Relaxed point defects in MnPt12Sn3 (P4/mmm)

Each is one defect in a periodic cell, named by the atoms that it adds and removes. Nearby atoms may have rearranged, and its site needn't be the most stable one. Unless it was free, the lattice is the bulk crystal's, which may come from another functional.

One Sn vacancy (Mn5Pt60Sn14, net moment 26.7 μB), relaxed in r2SCAN:
79
Lattice="-3.9937 -7.9873 0 -7.9873 3.9937 0 3.9937 0 -16.029" pbc="T T T"
Mn -3.994 -3.993 -16.027
Pt 1.997 -1.995 -16.027
Pt -3.994 -5.991 -14.106
Pt 0.001 -5.992 -14.103
Pt -5.992 -3.994 -14.102
Pt -1.999 -3.993 -14.104
Pt -3.994 -1.994 -14.104
Pt 0 -1.999 -14.105
Pt -5.991 0 -14.107
Pt -1.994 0 -14.106
Pt 1.998 0.001 -14.102
Pt -3.994 1.998 -14.103
Sn -7.988 -3.994 -12.067
Sn -4.01 -3.992 -12.082
Sn -0.001 -4.01 -12.082
Sn -3.992 0.017 -12.081
Sn 0.017 -0.002 -12.082
Pt -1.993 -5.994 -12.037
Pt -5.994 -1.999 -12.037
Pt -1.997 -1.996 -12.047
Pt 2 -1.994 -12.037
Pt -2 2 -12.037
Pt -3.993 -5.99 -10.024
Pt -6.039 -3.991 -9.986
Pt -1.998 -4.001 -10.023
Pt -7.99 -2.045 -9.984
Pt -4.002 -1.995 -10.023
Pt 0.008 -1.998 -10.023
Pt -5.991 0 -10.023
Pt -1.995 0.008 -10.023
Pt 2.046 -0.002 -9.986
Pt -3.991 2.045 -9.985
Pt -1.943 -6.041 -8.015
Pt -6.044 -5.94 -8.014
Sn -4.008 -4.02 -8.015
Pt -6.041 -2.052 -8.015
Pt -1.997 -1.997 -8.015
Sn -7.962 -0.015 -8.014
Sn -4.019 0.015 -8.015
Sn 0.015 0.026 -8.014
Pt -5.94 2.052 -8.014
Pt -3.994 -5.991 -6.005
Pt -9.936 -3.996 -6.043
Pt -6.039 -3.991 -6.043
Pt -1.999 -4.002 -6.006
Pt -7.99 -2.045 -6.044
Pt -4.002 -1.996 -6.006
Pt 0.008 -1.999 -6.006
Pt -5.99 0 -6.006
Pt -1.995 0.008 -6.006
Pt -3.991 2.045 -6.045
Pt -5.994 -5.987 -3.992
Sn -7.987 -3.994 -3.962
Pt -9.981 -2 -3.992
Pt -5.994 -1.999 -3.992
Pt -1.997 -1.998 -3.982
Pt -5.987 1.999 -3.992
Sn -4.011 -3.992 -3.947
Sn -7.989 -0.017 -3.948
Sn -3.992 0.016 -3.947
Sn 0.017 -0.002 -3.947
Pt -3.994 -5.99 -1.923
Pt -9.983 -3.993 -1.927
Pt -5.992 -3.995 -1.927
Pt -1.999 -3.993 -1.923
Pt -7.987 -1.998 -1.926
Pt -3.993 -1.994 -1.924
Pt -5.99 0 -1.922
Pt -1.995 0 -1.925
Pt -7.987 1.994 -1.925
Pt -3.995 1.998 -1.926
Pt -5.99 -5.99 0
Mn -3.995 -3.993 0
Pt -9.983 -1.999 0
Pt -5.991 -1.998 -0.002
Mn -7.987 0 0
Mn -3.992 0 0
Mn 0 -0.001 -0.002
Pt -5.992 1.999 0
